Relaxed crystal structures

CuCo4S8 (F-43m), relaxed in r2SCAN:
{"group": "F-43m", "cell": {"a": 9.368}, "sites": [["Cu", "4a", 0, 0, 0], ["Co", "16e", 0.3777, 0.3777, 0.3777], ["S", "16e", 0.1366, 0.1366, 0.1366], ["S", "16e", 0.6143, 0.6143, 0.6143]]}

GaMo4S8 (F-43m), relaxed in r2SCAN:
{"group": "F-43m", "cell": {"a": 9.79}, "sites": [["Ga", "4a", 0, 0, 0], ["Mo", "16e", 0.3984, 0.3984, 0.3984], ["S", "16e", 0.135, 0.135, 0.135], ["S", "16e", 0.6331, 0.6331, 0.6331]]}

GaTa4Se8 (F-43m), relaxed in r2SCAN:
{"group": "F-43m", "cell": {"a": 10.442}, "sites": [["Ga", "4a", 0, 0, 0], ["Ta", "16e", 0.3979, 0.3979, 0.3979], ["Se", "16e", 0.1348, 0.1348, 0.1348], ["Se", "16e", 0.6352, 0.6352, 0.6352]]}

CuZr4S8 (F-43m), relaxed in r2SCAN:
{"group": "F-43m", "cell": {"a": 10.42}, "sites": [["Cu", "4a", 0, 0, 0], ["Zr", "16e", 0.3772, 0.3772, 0.3772], ["S", "16e", 0.1273, 0.1273, 0.1273], ["S", "16e", 0.6221, 0.6221, 0.6221]]}

CuSn4S8 (F-43m), relaxed in r2SCAN:
{"group": "F-43m", "cell": {"a": 10.497}, "sites": [["Cu", "4a", 0, 0, 0], ["Sn", "16e", 0.3781, 0.3781, 0.3781], ["S", "16e", 0.127, 0.127, 0.127], ["S", "16e", 0.6238, 0.6238, 0.6238]]}

Al5Se8 (F-43m), relaxed in r2SCAN:
{"group": "F-43m", "cell": {"a": 10.444}, "sites": [["Al", "4a", 0, 0, 0], ["Al", "16e", 0.3847, 0.3847, 0.3847], ["Se", "16e", 0.1337, 0.1337, 0.1337], ["Se", "16e", 0.623, 0.623, 0.623]]}

GaMo4Se8 (F-43m), relaxed in r2SCAN:
{"group": "F-43m", "cell": {"a": 10.252}, "sites": [["Ga", "4a", 0, 0, 0], ["Mo", "16e", 0.4007, 0.4007, 0.4007], ["Se", "16e", 0.1361, 0.1361, 0.1361], ["Se", "16e", 0.6352, 0.6352, 0.6352]]}

GaMo4Se4S4 (F-43m), relaxed in r2SCAN:
{"group": "F-43m", "cell": {"a": 10.114}, "sites": [["Ga", "4a", 0, 0, 0], ["Mo", "16e", 0.4019, 0.4019, 0.4019], ["Se", "16e", 0.1359, 0.1359, 0.1359], ["S", "16e", 0.6297, 0.6297, 0.6297]]}

AlMo4S8 (F-43m), relaxed in r2SCAN:
{"group": "F-43m", "cell": {"a": 9.787}, "sites": [["Al", "4a", 0, 0, 0], ["Mo", "16e", 0.3984, 0.3984, 0.3984], ["S", "16e", 0.134, 0.134, 0.134], ["S", "16e", 0.6332, 0.6332, 0.6332]]}

GaTa4Te4Se4 (F-43m), relaxed in r2SCAN:
{"group": "F-43m", "cell": {"a": 10.963}, "sites": [["Ga", "4a", 0, 0, 0], ["Ta", "16e", 0.4027, 0.4027, 0.4027], ["Te", "16e", 0.136, 0.136, 0.136], ["Se", "16e", 0.6301, 0.6301, 0.6301]]}

GaNb4Se8 (F-43m), relaxed in r2SCAN:
{"group": "F-43m", "cell": {"a": 10.492}, "sites": [["Ga", "4a", 0, 0, 0], ["Nb", "16e", 0.3973, 0.3973, 0.3973], ["Se", "16e", 0.134, 0.134, 0.134], ["Se", "16e", 0.6343, 0.6343, 0.6343]]}

GaNb4S8 (F-43m), relaxed in r2SCAN:
{"group": "F-43m", "cell": {"a": 10.033}, "sites": [["Ga", "4a", 0, 0, 0], ["Nb", "16e", 0.3949, 0.3949, 0.3949], ["S", "16e", 0.1324, 0.1324, 0.1324], ["S", "16e", 0.6318, 0.6318, 0.6318]]}

Al5Te4Se4 (F-43m), relaxed in r2SCAN:
{"group": "F-43m", "cell": {"a": 11.126}, "sites": [["Al", "4a", 0, 0, 0], ["Al", "16e", 0.3941, 0.3941, 0.3941], ["Te", "16e", 0.1346, 0.1346, 0.1346], ["Se", "16e", 0.6174, 0.6174, 0.6174]]}
